Relaxed structures from a DFT study of these cases:
- tetrakis(dimethylamido)hafnium adsorbed on a full inhibitor layer of 1-octanethiol (bound by OctSH → C8H17S* + ½ H2; 6.1 per nm²) on bare Cu(111)
- the reaction Hf(NMe2)4 → Hf(NMe2)3* + NMe2* (Hf(NMe2)4 = tetrakis(dimethylamido)hafnium) at a full inhibitor layer of 1-octanethiol (bound by OctSH → C8H17S* + ½ H2; 6.1 per nm²) on bare Cu(111)
- the reaction [C8H17S]* + Hf(NMe2)4 → NMe2* + [C8H17S]Hf(NMe2)3 (Hf(NMe2)4 = tetrakis(dimethylamido)hafnium) at a full inhibitor layer of 1-octanethiol (bound by OctSH → C8H17S* + ½ H2; 6.1 per nm²) on bare Cu(111)
- the reaction Hf(NMe2)4 → C8H23HfN4* + H* (by C-H scission; Hf(NMe2)4 = tetrakis(dimethylamido)hafnium) at a full inhibitor layer of 1-octanethiol (bound by OctSH → C8H17S* + ½ H2; 6.1 per nm²) on bare Cu(111)
- tetrakis(dimethylamido)hafnium adsorbed on a full inhibitor layer of 1-octanethiol (bound by OctSH → C8H17S* + ½ H2; 6.1 per nm²), less one molecule per cell, on bare Cu(111)
- the reaction Hf(NMe2)4 → C8H23HfN4* + H* (by C-H scission; Hf(NMe2)4 = tetrakis(dimethylamido)hafnium) at a full inhibitor layer of 1-octanethiol (bound by OctSH → C8H17S* + ½ H2; 6.1 per nm²), less one molecule per cell, on bare Cu(111)
- the reaction [C8H17S]* + Hf(NMe2)4 → NMe2* + [C8H17S]Hf(NMe2)3 (Hf(NMe2)4 = tetrakis(dimethylamido)hafnium) at a full inhibitor layer of 1-octanethiol (bound by OctSH → C8H17S* + ½ H2; 6.1 per nm²), less one molecule per cell, on bare Cu(111)
- the reaction Hf(NMe2)4 → Hf(NMe2)3* + NMe2* (Hf(NMe2)4 = tetrakis(dimethylamido)hafnium) at a full inhibitor layer of 1-octanethiol (bound by OctSH → C8H17S* + ½ H2; 6.1 per nm²), less one molecule per cell, on bare Cu(111)

They can include metastable forms and reference structures, such as a clean host or a free molecule. Learned potentials proposed many of the starting structures, and made any amorphous part.

A slab (C72Cu108H160HfN4S8), relaxed in r2SCAN+rVV10 with the first 54 atoms held:
353
Lattice="13.0813 0 0 -6.5407 11.3288 0 0 0 37.5" pbc="T T F"
Cu 2.907 0 6
Cu 7.267 0 6
Cu 11.628 0 6
Cu 0.727 1.259 6
Cu 5.087 1.259 6
Cu 9.448 1.259 6
Cu -1.454 2.518 6
Cu 2.907 2.518 6
Cu 7.267 2.518 6
Cu 0.727 3.776 6
Cu 5.087 3.776 6
Cu 9.448 3.776 6
Cu -1.454 5.035 6
Cu 2.907 5.035 6
Cu 7.267 5.035 6
Cu -3.634 6.294 6
Cu 0.727 6.294 6
Cu 5.087 6.294 6
Cu -1.454 7.553 6
Cu 2.907 7.553 6
Cu 7.267 7.553 6
Cu -3.634 8.811 6
Cu 0.727 8.811 6
Cu 5.087 8.811 6
Cu -5.814 10.07 6
Cu -1.453 10.07 6
Cu 2.907 10.07 6
Cu 1.454 0 8.056
Cu 5.814 0 8.056
Cu 10.174 0 8.056
Cu -0.727 1.259 8.056
Cu 3.634 1.259 8.056
Cu 7.994 1.259 8.056
Cu 1.454 2.518 8.056
Cu 5.814 2.518 8.056
Cu 10.174 2.518 8.056
Cu -0.727 3.776 8.056
Cu 3.634 3.776 8.056
Cu 7.994 3.776 8.056
Cu -2.907 5.035 8.056
Cu 1.454 5.035 8.056
Cu 5.814 5.035 8.056
Cu -0.727 6.294 8.056
Cu 3.634 6.294 8.056
Cu 7.994 6.294 8.056
Cu -2.907 7.553 8.056
Cu 1.454 7.553 8.056
Cu 5.814 7.553 8.056
Cu -5.087 8.811 8.056
Cu -0.727 8.811 8.056
Cu 3.634 8.811 8.056
Cu -2.907 10.07 8.056
Cu 1.454 10.07 8.056
Cu 5.814 10.07 8.056
Cu 2.166 1.248 10.136
Cu 6.531 1.25 10.139
Cu 10.889 1.242 10.134
Cu -0.004 2.517 10.098
Cu 4.351 2.506 10.074
Cu 8.72 2.523 10.114
Cu 6.543 3.75 10.094
Cu 10.887 3.747 10.105
Cu 2.171 3.753 10.099
Cu -0.006 5.025 10.111
Cu 4.32 5.024 10.094
Cu 8.717 5.024 10.106
Cu -2.196 6.301 10.103
Cu 2.171 6.297 10.099
Cu 6.543 6.299 10.093
Cu -0.003 7.53 10.097
Cu 4.352 7.541 10.077
Cu 8.72 7.523 10.114
Cu -2.191 8.807 10.134
Cu 2.17 8.801 10.135
Cu 6.532 8.8 10.138
Cu -4.358 10.066 10.093
Cu 0 10.067 10.091
Cu 4.363 10.062 10.099
Cu -2.177 11.313 10.101
Cu 2.184 11.313 10.095
Cu 6.543 11.311 10.095
Cu 0.731 1.259 12.146
Cu 9.45 1.272 12.147
Cu 2.925 2.576 12.143
Cu 5.085 3.805 12.095
Cu -1.445 5.027 12.088
Cu 7.23 5.028 12.101
Cu 5.088 6.248 12.096
Cu -3.63 8.779 12.142
Cu 0.737 8.796 12.137
Cu -5.808 10.106 12.137
Cu -1.446 10.122 12.144
Cu 2.916 10.111 12.145
Cu -3.628 11.262 12.143
Cu 0.733 11.272 12.134
Cu 5.095 11.254 12.139
Cu 5.086 1.292 12.152
Cu -1.452 2.577 12.155
Cu 7.238 2.603 12.184
Cu 0.738 3.74 12.163
Cu 9.461 3.77 12.199
Cu 2.911 5.03 12.153
Cu -3.617 6.284 12.201
Cu 0.74 6.316 12.166
Cu -1.45 7.477 12.153
Cu 2.929 7.483 12.151
Cu 7.242 7.452 12.183
Cu 5.089 8.761 12.152
S 3.529 1.249 13.899
S 7.915 1.244 13.888
S 12.267 1.237 13.89
S -0.786 8.811 13.89
S 3.558 8.798 13.916
S 7.929 8.807 13.893
S 1.314 5.024 13.982
S 9.401 5.026 14.086
H -1.616 4.129 15.011
H 3.314 4.135 15.024
H -1.605 5.9 15.009
H 3.316 5.913 15.02
H 9.678 2.173 15.227
C -2.218 5.018 15.222
C 2.708 5.025 15.212
H -3.366 7.879 15.205
H 1.006 7.966 15.249
H 5.381 9.636 15.247
H 0.984 9.739 15.229
H 0.945 0.339 15.263
H 5.297 0.358 15.266
H 9.647 0.401 15.318
H 0.928 2.112 15.291
H 5.302 2.127 15.278
H 5.336 7.869 15.257
C -3.995 8.762 15.337
C 0.363 8.845 15.339
H -3.365 9.652 15.256
C 0.303 1.218 15.362
C 4.664 1.243 15.359
C 9.03 1.303 15.362
C 4.724 8.769 15.354
H 11.908 0.311 16.632
H 3.189 0.357 16.64
C -0.524 1.195 16.633
C 3.841 1.239 16.632
C 8.213 1.386 16.636
H 3.17 2.107 16.633
H 11.887 2.062 16.642
H 7.632 2.316 16.63
C -2.747 5.023 16.647
C 2.101 5.03 16.602
C -4.779 8.722 16.635
C -0.433 8.844 16.628
C 3.937 8.794 16.65
H -1.108 9.708 16.643
H 7.483 0.567 16.654
H 1.44 4.16 16.705
H 1.449 5.907 16.701
H 7.694 7.811 16.659
H 3.239 7.949 16.666
H -1.077 7.958 16.653
H -5.483 9.562 16.659
H 3.315 9.698 16.678
H 9.675 4.157 16.783
H -3.388 5.903 16.783
H -1.036 4.126 17.625
H -1.01 5.878 17.616
H 3.76 4.142 17.67
C -1.675 5.013 17.733
C 3.115 5.027 17.743
H 3.778 5.897 17.661
H -3.165 7.949 17.843
H 1.137 8.008 17.846
H -3.28 9.695 17.844
H 1.096 9.759 17.848
H 1.005 0.33 17.886
H 5.364 0.382 17.892
H 9.651 0.387 17.894
C 0.334 1.2 17.893
C 4.699 1.255 17.89
C 9.075 1.321 17.894
H 0.989 2.081 17.887
H 5.358 2.132 17.876
H 9.817 2.128 17.875
H 5.45 7.843 17.857
C 4.828 8.746 17.887
C -3.882 8.778 17.869
C 0.455 8.867 17.867
H 5.526 9.592 17.87
H 1.722 4.178 19.14
C -2.307 5.029 19.121
C 2.401 5.041 19.088
H 1.749 5.925 19.134
H 11.929 0.316 19.177
H 3.196 0.394 19.167
H 7.498 0.616 19.175
C -0.494 1.195 19.171
C 3.867 1.262 19.165
C 8.255 1.411 19.175
H -1.163 2.065 19.17
H 3.212 2.143 19.165
H 7.696 2.356 19.182
H 10.099 4.168 19.215
H -2.948 5.917 19.208
H 7.815 7.802 19.195
H -0.985 7.949 19.172
H 3.333 7.922 19.195
C -4.675 8.726 19.169
C -0.346 8.842 19.161
C 4.028 8.772 19.182
H -5.404 9.546 19.18
H -1.034 9.697 19.181
H 3.396 9.669 19.2
H -0.682 4.122 20.213
H -0.639 5.872 20.2
H 3.951 4.141 20.289
C -1.319 5.014 20.279
C 3.308 5.031 20.311
H 3.983 5.896 20.282
H 1.021 0.335 20.434
H 5.358 0.369 20.43
H 9.668 0.371 20.42
C 0.352 1.206 20.435
C 4.71 1.256 20.43
C 9.093 1.307 20.442
H 1.012 2.084 20.422
H 5.392 2.116 20.419
H 5.529 7.843 20.417
H -3.083 7.985 20.415
H 1.207 8.002 20.388
C 4.893 8.739 20.434
C -3.809 8.807 20.419
C 0.522 8.859 20.411
H 5.584 9.592 20.422
H -3.211 9.728 20.391
H 1.162 9.751 20.399
H 9.839 2.111 20.456
H 1.818 4.192 21.613
C -2.017 5.042 21.632
C 2.504 5.05 21.605
H 1.859 5.939 21.613
H 11.949 0.341 21.735
H 3.213 0.417 21.731
H 7.513 0.56 21.695
C -0.466 1.213 21.719
C 3.891 1.28 21.711
C 8.267 1.357 21.721
H -1.127 2.09 21.725
H 3.242 2.165 21.712
H 10.376 4.188 21.703
H -2.65 5.938 21.695
H 7.868 7.85 21.741
H -0.916 7.935 21.718
H 3.4 7.907 21.741
C -4.611 8.767 21.713
C -0.278 8.829 21.705
C 4.086 8.763 21.725
H -5.332 9.595 21.719
H -0.966 9.684 21.73
H 3.446 9.654 21.735
H 7.704 2.299 21.758
H -0.443 4.115 22.764
C -1.065 5.015 22.82
H -0.372 5.862 22.751
H 9.699 0.298 22.92
H 1.066 2.087 22.944
H 5.44 2.139 22.921
H 3.986 4.138 22.865
C 3.346 5.028 22.873
H 4.026 5.888 22.873
H 1.277 7.986 22.923
H -3.134 9.748 22.931
H 1.243 9.732 22.922
H 1.051 0.342 22.966
H 5.396 0.395 22.961
C 0.395 1.22 22.975
C 9.103 1.216 22.986
C 4.754 1.284 22.964
H 9.829 2.036 23.035
H 5.585 7.851 22.967
H -3.037 8.004 22.959
C 4.949 8.745 22.98
C -3.747 8.839 22.965
C 0.598 8.846 22.95
H 5.638 9.597 22.953
H 6.749 4.522 23.985
C 2.492 5.041 24.135
H 7.539 0.377 24.237
H 1.815 4.182 24.159
H 10.576 4.223 24.23
C -1.798 5.054 24.152
H 1.871 5.941 24.179
C -0.197 8.829 24.248
H 12.003 0.378 24.331
C -0.414 1.246 24.264
C 8.268 1.192 24.26
C 3.958 1.333 24.26
H -1.042 2.14 24.316
H 3.292 2.201 24.28
H -2.372 5.979 24.255
H -0.804 7.923 24.326
H 3.474 7.916 24.34
H 7.906 7.914 24.308
C -4.556 8.813 24.254
C 4.14 8.78 24.27
H -5.226 9.675 24.318
H -0.877 9.683 24.304
H 3.517 9.678 24.321
H 3.333 0.442 24.377
H 7.713 2.126 24.388
H 5.463 3.67 24.863
C 6.17 4.499 24.924
H -1.111 4.991 25
H 3.103 5.011 25.039
H 5.593 5.437 24.961
H 8.892 1.057 25.147
H 0.232 1.241 25.144
H 4.619 1.403 25.126
H -3.91 8.827 25.135
H 4.789 8.774 25.148
H 0.459 8.868 25.121
H 8.598 5.589 25.375
N 7.021 4.353 26.077
C 7.922 5.478 26.236
H 10.125 3.344 26.364
H 7.377 6.428 26.355
H -1.095 11.067 26.405
H 10.69 1.682 26.581
H 7.139 0.048 26.809
C 10.279 2.558 27.106
H 8.551 5.356 27.128
C 6.115 0.148 27.176
H 3.709 1.332 27.243
N 5.805 1.533 27.471
Hf 7.177 3.04 27.618
N 9.041 2.247 27.779
H 11.053 2.902 27.809
C 4.453 1.677 27.975
H -0.533 10.836 28.066
H 4.233 2.723 28.204
H 9.55 0.251 28.276
H 5.391 5.376 28.27
C 9.195 1.18 28.747
H 4.297 1.096 28.897
H 8.238 0.948 29.23
N 6.728 4.119 29.293
C 5.779 5.212 29.279
H 9.91 1.442 29.541
H 6.239 6.155 29.615
H 4.922 5.018 29.942
H 8.01 3.099 30.608
C 7.287 3.918 30.611
H 7.808 4.817 30.974
H 6.509 3.675 31.352

A slab (C72Cu108H160HfN4S8), relaxed in r2SCAN+rVV10 with the first 54 atoms held:
353
Lattice="13.0813 0 0 -6.5407 11.3288 0 0 0 37.5" pbc="T T F"
Cu 2.907 0 6
Cu 7.267 0 6
Cu 11.628 0 6
Cu 0.727 1.259 6
Cu 5.087 1.259 6
Cu 9.448 1.259 6
Cu -1.454 2.518 6
Cu 2.907 2.518 6
Cu 7.267 2.518 6
Cu 0.727 3.776 6
Cu 5.087 3.776 6
Cu 9.448 3.776 6
Cu -1.454 5.035 6
Cu 2.907 5.035 6
Cu 7.267 5.035 6
Cu -3.634 6.294 6
Cu 0.727 6.294 6
Cu 5.087 6.294 6
Cu -1.454 7.553 6
Cu 2.907 7.553 6
Cu 7.267 7.553 6
Cu -3.634 8.811 6
Cu 0.727 8.811 6
Cu 5.087 8.811 6
Cu -5.814 10.07 6
Cu -1.453 10.07 6
Cu 2.907 10.07 6
Cu 1.454 0 8.056
Cu 5.814 0 8.056
Cu 10.174 0 8.056
Cu -0.727 1.259 8.056
Cu 3.634 1.259 8.056
Cu 7.994 1.259 8.056
Cu 1.454 2.518 8.056
Cu 5.814 2.518 8.056
Cu 10.174 2.518 8.056
Cu -0.727 3.776 8.056
Cu 3.634 3.776 8.056
Cu 7.994 3.776 8.056
Cu -2.907 5.035 8.056
Cu 1.454 5.035 8.056
Cu 5.814 5.035 8.056
Cu -0.727 6.294 8.056
Cu 3.634 6.294 8.056
Cu 7.994 6.294 8.056
Cu -2.907 7.553 8.056
Cu 1.454 7.553 8.056
Cu 5.814 7.553 8.056
Cu -5.087 8.811 8.056
Cu -0.727 8.811 8.056
Cu 3.634 8.811 8.056
Cu -2.907 10.07 8.056
Cu 1.454 10.07 8.056
Cu 5.814 10.07 8.056
Cu 2.172 1.246 10.125
Cu 6.525 1.244 10.137
Cu 10.885 1.244 10.112
Cu -0.004 2.506 10.109
Cu 4.354 2.508 10.07
Cu 8.71 2.499 10.084
Cu 6.546 3.747 10.092
Cu 10.904 3.741 10.111
Cu 2.169 3.755 10.091
Cu -0.016 5.02 10.131
Cu 4.323 5.02 10.091
Cu 8.724 5.022 10.098
Cu -2.188 6.283 10.112
Cu 2.174 6.294 10.09
Cu 6.537 6.286 10.074
Cu -0.006 7.525 10.094
Cu 4.351 7.536 10.077
Cu 8.723 7.527 10.114
Cu -2.184 8.797 10.121
Cu 2.164 8.793 10.134
Cu 6.529 8.8 10.119
Cu -4.361 10.06 10.101
Cu 0.002 10.066 10.084
Cu 4.355 10.051 10.083
Cu -2.18 11.31 10.095
Cu 2.182 11.302 10.093
Cu 6.548 11.3 10.116
Cu 9.435 1.258 12.138
Cu 2.939 2.599 12.128
Cu 0.742 3.73 12.149
Cu 9.418 3.729 12.097
Cu 5.098 3.816 12.093
Cu 2.926 5.042 12.147
Cu 7.246 5.04 12.105
Cu 0.752 6.336 12.148
Cu 5.092 6.255 12.095
Cu -1.432 7.482 12.148
Cu 7.212 7.471 12.125
Cu -3.576 8.786 12.133
Cu 0.721 8.806 12.144
Cu 5.083 8.774 12.143
Cu -1.428 10.142 12.134
Cu -3.615 11.265 12.134
Cu 0.733 11.291 12.134
Cu 5.058 11.267 12.093
Cu 0.784 1.242 12.154
Cu 5.078 1.299 12.154
Cu 11.625 2.503 12.187
Cu 7.231 2.606 12.188
Cu -1.43 5.002 12.16
Cu 9.426 6.298 12.194
Cu 2.933 7.504 12.151
Cu 2.904 10.099 12.153
Cu 7.264 10.06 12.187
S -0.624 1.25 13.913
S 3.464 1.339 13.899
S 7.926 1.287 13.908
S -2.85 5.046 13.932
S 1.389 5.095 13.938
S -4.949 8.819 13.902
S 3.589 8.834 13.942
S -0.867 8.879 13.913
H 3.264 6.176 15.017
H 9.759 2.256 15.141
H 5.193 2.491 15.138
H 5.509 9.743 15.101
H 1.025 9.858 15.056
H 3.346 4.407 15.172
H -3.272 9.988 15.165
C 9.081 1.424 15.349
C 4.598 1.597 15.337
H 0.898 2.49 15.288
C 2.689 5.277 15.254
H -0.962 5.597 15.318
H -2.183 6.878 15.323
H 5.416 7.98 15.263
H 0.914 8.111 15.325
C 4.838 8.907 15.313
C 0.342 9.042 15.305
H 9.659 0.496 15.36
H 5.277 0.741 15.358
C -0.144 2.195 15.428
H -0.761 3.098 15.446
C -2.034 5.8 15.408
C -4.301 9.701 15.391
H -4.901 10.609 15.484
H 3.118 2.584 16.54
H -3.715 7.972 16.52
H 0.308 0.464 16.611
C 8.285 1.632 16.625
C 3.775 1.708 16.606
H 7.777 2.602 16.578
C 2.01 5.366 16.608
H 1.353 6.243 16.619
C -4.391 8.827 16.627
C 4.12 9.067 16.638
C -0.395 9.288 16.608
H -0.919 10.249 16.554
H 3.112 0.839 16.682
H 7.494 0.874 16.685
H 11.714 0.971 16.703
C -0.339 1.347 16.67
H 10.523 4.138 16.662
H 1.353 4.498 16.737
C -2.614 5.233 16.688
H 3.334 8.307 16.72
H 7.681 8.412 16.714
H -1.172 8.525 16.735
H 3.604 10.034 16.654
H 9.402 5.484 16.755
H 3.621 6.322 17.692
H 1.296 10.049 17.722
H 9.971 2.273 17.817
H 5.285 2.678 17.811
H 3.644 4.572 17.777
C 2.975 5.441 17.788
H 5.551 7.986 17.831
C 5.051 8.963 17.842
C 0.528 9.27 17.822
H 5.846 9.716 17.766
H -3.042 10.029 17.811
H 9.614 0.562 17.936
H 5.303 0.93 17.902
C 9.146 1.553 17.881
C 4.632 1.797 17.861
C -0.032 2.12 17.947
H 1.003 2.481 17.915
H -0.817 5.462 17.855
C -1.875 5.746 17.919
H -1.89 6.843 17.925
H 1.07 8.316 17.851
C -4.053 9.609 17.892
H -0.666 3.016 17.993
H -4.731 10.47 17.968
C 3.797 1.845 19.134
H 3.151 2.732 19.114
H 7.928 2.815 19.13
C 2.221 5.492 19.112
H 1.556 6.367 19.113
H -3.442 7.953 19.127
C -0.228 9.457 19.13
H -0.755 10.42 19.113
H 0.426 0.417 19.178
H 11.822 0.897 19.228
H 3.121 0.98 19.156
H 7.494 1.118 19.188
C -0.235 1.293 19.209
C 8.352 1.802 19.157
H 10.615 4.133 19.211
H 1.557 4.619 19.177
C -2.462 5.23 19.224
H 7.928 8.324 19.22
H 3.48 8.416 19.203
H -1.011 8.69 19.204
C -4.158 8.783 19.167
C 4.307 9.136 19.16
H 3.836 10.127 19.181
H 9.566 5.533 19.297
C 3.107 5.535 20.349
H 3.756 6.418 20.309
H 1.425 10.173 20.312
H 5.284 0.97 20.412
C 9.174 1.628 20.427
C 4.639 1.858 20.4
H 10.045 2.294 20.398
H 5.323 2.718 20.378
H 3.778 4.667 20.351
H -0.657 5.398 20.383
H -1.681 6.816 20.448
H 5.654 7.978 20.377
H 1.209 8.435 20.359
C 5.186 8.972 20.393
C 0.66 9.386 20.364
C -3.913 9.606 20.424
H 6.01 9.696 20.354
H -2.917 10.065 20.374
H -4.626 10.44 20.449
H 9.581 0.608 20.455
C 0.032 2.082 20.481
H 1.06 2.464 20.46
H -0.618 2.968 20.5
C -1.705 5.718 20.45
C 2.298 5.554 21.64
H 1.632 6.428 21.638
H 0.473 0.396 21.743
H 3.135 1.037 21.703
H 7.499 1.229 21.715
C 3.818 1.896 21.68
C 8.382 1.882 21.702
H 3.18 2.788 21.678
H 7.995 2.91 21.696
H 1.635 4.678 21.664
H -3.312 7.985 21.708
H 3.578 8.44 21.72
H -0.876 8.725 21.716
C -4.038 8.809 21.715
C 4.417 9.148 21.695
C -0.112 9.512 21.669
H 3.961 10.146 21.715
H -0.661 10.462 21.679
H 11.875 0.897 21.785
C -0.178 1.28 21.758
H -2.313 4.133 21.769
C -2.3 5.23 21.763
H 9.731 5.543 21.83
H 8.052 8.339 21.757
H 5.318 1.003 22.929
C 4.681 1.896 22.933
H 5.372 2.747 22.892
H 3.807 4.696 22.907
H -0.489 5.444 22.899
C 3.148 5.572 22.904
H 3.813 6.443 22.882
H 5.737 7.97 22.919
H 1.34 8.491 22.878
C 5.273 8.965 22.941
C 0.774 9.43 22.905
H 6.101 9.685 22.916
H -2.826 10.102 22.932
H 1.522 10.23 22.863
H -4.531 10.497 22.947
H 9.582 0.628 22.964
C 9.189 1.653 22.973
C 0.099 2.09 23.017
H 10.068 2.308 22.969
H 1.14 2.434 22.996
H -0.518 2.996 22.999
C -1.543 5.732 22.984
H -1.553 6.829 22.985
C -3.827 9.656 22.963
H 6.772 5.214 24.127
C 3.88 1.942 24.226
C 8.38 1.881 24.242
H 1.643 4.727 24.218
C 2.31 5.593 24.175
H 1.681 6.488 24.216
C 4.485 9.134 24.233
C -0.008 9.521 24.206
H 3.242 1.058 24.324
H 7.487 1.249 24.253
C -0.161 1.318 24.302
H 3.228 2.82 24.255
H 8.049 2.921 24.319
H -2.046 4.118 24.344
C -2.119 5.208 24.29
H -3.304 8.029 24.296
H 3.682 8.394 24.304
H 8.067 8.456 24.32
H -0.722 8.698 24.297
C -4.004 8.868 24.252
H 4.021 10.124 24.282
H -0.578 10.453 24.256
H 0.459 0.418 24.355
H 11.876 0.999 24.362
H 9.903 5.464 24.381
H 5.504 4.178 24.809
C 6.101 5.072 24.992
H 5.421 5.939 25.007
H 8.959 1.656 25.141
H 4.535 1.991 25.097
H 2.933 5.58 25.071
H 5.123 9.022 25.112
H -3.834 9.488 25.136
H 0.65 9.491 25.078
H 0.056 1.921 25.186
H -1.598 5.617 25.16
H 8.33 6.39 25.776
N 6.834 4.95 26.227
H 5.363 0.246 26.269
C 7.572 6.161 26.538
H 10.573 2.51 26.634
H 9.909 4.148 26.601
H 6.907 7.036 26.611
H 7.045 0.604 26.68
C 6.02 0.646 27.056
H 3.568 1.735 27.171
C 10.096 3.29 27.248
N 5.656 2 27.418
H 8.091 6.069 27.5
Hf 6.971 3.542 27.692
N 8.864 2.831 27.842
C 4.299 2.064 27.925
H -0.597 11.286 27.913
H 10.829 3.591 28.012
H 9.462 0.821 28.153
H 4.038 3.086 28.213
H 4.952 5.568 28.48
C 9.057 1.683 28.704
H 4.163 1.426 28.812
H 8.106 1.363 29.149
N 6.492 4.498 29.43
H 9.75 1.9 29.531
C 5.406 5.454 29.469
H 5.751 6.45 29.787
H 4.612 5.147 30.167
H 7.978 3.669 30.656
C 7.148 4.377 30.712
H 7.557 5.341 31.053
H 6.458 4.026 31.495
